Relaxed structures: P63/mmc Hf3Al3C5(0001) on P63/mmc Zr(0001)

1 cell of Hf3Al3C5(0001) on 1 of Zr(0001), with [2-1-10] along [11-20]; the film is strained by −2.3% and −2.3% in the plane and +1.4% along its normal. The learned potential PET-MAD placed the film on the substrate, for up to three pairs of terminations. DFT then relaxed up to 6 Å on each side of the interface, with the rest of the substrate held and the rest of the film rigid, and the same atoms of each slab alone.

The interface (3 Al, 5 C, 3 Hf and 5 Zr atoms), relaxed in r2SCAN+rVV10:
16
Lattice="3.2363 0 0 -1.6182 2.8027 0 0 0 38.4" pbc="T T F"
Zr 1.607 0.934 6.907
Zr 0.001 1.866 9.334
Zr 1.618 0.934 11.942
Zr -0.017 1.88 14.512
Zr 1.614 0.936 17.03
Al 1.617 2.802 19.346
C 1.616 0.934 20.195
Hf 0.004 1.865 21.654
C 1.619 2.801 22.944
Hf 1.62 0.931 24.316
C 0.003 1.865 25.664
Hf -1.615 2.799 26.977
C 1.622 0.931 28.372
Al 0.005 1.866 29.298
C 0.001 1.862 31.255
Al 1.619 0.928 31.517

The strained slab of P63/mmc Hf3Al3C5(0001) alone (3 Al, 5 C and 3 Hf atoms), relaxed in r2SCAN+rVV10:
11
Lattice="3.2363 0 0 -1.6182 2.8027 0 0 0 25.6" pbc="T T F"
Al 1.619 2.795 6.728
C 1.619 0.926 7.443
Hf 0.001 1.86 9.005
C 1.615 2.797 10.259
Hf 1.615 0.929 11.633
C -0.005 1.864 12.98
Hf 1.613 2.798 14.293
C 1.614 0.93 15.689
Al -0.004 1.865 16.615
C -0.008 1.861 18.571
Al 1.61 0.927 18.833

The interface (3 Al, 5 C, 3 Hf and 5 Zr atoms), relaxed in r2SCAN+rVV10:
16
Lattice="3.2363 0 0 -1.6182 2.8027 0 0 0 38.4" pbc="T T F"
Zr 1.607 0.934 7.326
Zr 0.001 1.866 9.753
Zr 1.618 0.934 12.361
Zr 0.006 1.86 14.908
Zr 1.623 0.926 17.492
C -1.61 2.792 19.265
Al 0.008 1.858 19.622
Al -1.61 2.792 21.418
C 0.01 1.857 21.99
Hf 1.624 0.925 23.671
C -1.61 2.792 24.867
Hf 0.008 1.858 26.241
C 1.625 0.922 27.615
Hf -1.611 2.792 28.852
C 0.011 1.856 30.481
Al 1.629 0.924 31.097

The strained slab of P63/mmc Hf3Al3C5(0001) alone (3 Al, 5 C and 3 Hf atoms), relaxed in r2SCAN+rVV10:
11
Lattice="3.2363 0 0 -1.6182 2.8027 0 0 0 25.6" pbc="T T F"
Al 0.005 1.855 6.775
C -1.607 2.786 7.025
Al -1.603 2.785 8.987
C 0.015 1.851 9.896
Hf 1.635 0.915 11.303
C -1.601 2.784 12.61
Hf 0.017 1.849 13.984
C 1.634 0.914 15.358
Hf -1.602 2.783 16.595
C 0.02 1.848 18.224
Al 1.638 0.915 18.84
